Relaxed structures: Pm-3m HfRu(110) on Fm-3m PbSe(100)

4 cells of HfRu(110) on 3 of PbSe(100), with [001] along [001]; the film is strained by +1.2% and −4.6% in the plane and +0.8% along its normal. The learned potential PET-MAD placed the film on the substrate, for up to three pairs of terminations. DFT then relaxed up to 6 Å on each side of the interface, with the rest of the substrate held and the rest of the film rigid, and the same atoms of each slab alone.

The strained slab of Pm-3m HfRu(110) alone (24 Hf and 24 Ru atoms), relaxed in r2SCAN+rVV10:
48
Lattice="4.3452 4.3452 0 -8.6904 4.3452 0 0 0 25.6" pbc="T T F"
Hf -1.728 0.998 7.04
Hf 0.445 3.171 7.04
Hf -4.987 4.257 7.04
Hf -2.814 6.43 7.04
Ru -2.271 3.714 7.213
Ru -7.702 4.8 7.213
Ru -0.098 5.886 7.213
Ru -5.529 6.972 7.213
Hf -3.357 2.628 9.337
Hf -1.185 4.8 9.337
Hf -6.616 5.887 9.337
Hf -4.444 8.059 9.337
Ru -0.641 2.084 9.364
Ru -6.073 3.171 9.364
Ru 1.531 4.257 9.364
Ru -3.9 5.343 9.364
Hf -1.728 0.998 11.652
Hf 0.445 3.171 11.652
Ru -2.271 3.714 11.674
Hf -4.987 4.257 11.652
Ru -7.703 4.8 11.674
Ru -0.099 5.887 11.674
Hf -2.814 6.43 11.652
Ru -5.53 6.973 11.674
Ru -0.642 2.085 13.946
Hf -3.358 2.628 13.946
Ru -6.073 3.171 13.946
Ru 1.531 4.257 13.946
Hf -1.185 4.8 13.946
Ru -3.901 5.343 13.946
Hf -6.617 5.887 13.946
Hf -4.444 8.059 13.946
Ru -2.27 3.712 16.25
Ru -7.701 4.798 16.25
Ru -0.097 5.885 16.25
Ru -5.529 6.971 16.25
Hf -1.723 0.999 16.286
Hf 0.45 3.172 16.286
Hf -4.982 4.258 16.286
Hf -2.809 6.431 16.286
Ru -0.635 2.081 18.379
Ru -6.067 3.167 18.379
Ru 1.537 4.253 18.379
Ru -3.894 5.34 18.379
Hf -3.351 2.63 18.595
Hf -1.179 4.803 18.595
Hf -6.61 5.889 18.595
Hf -4.437 8.062 18.595
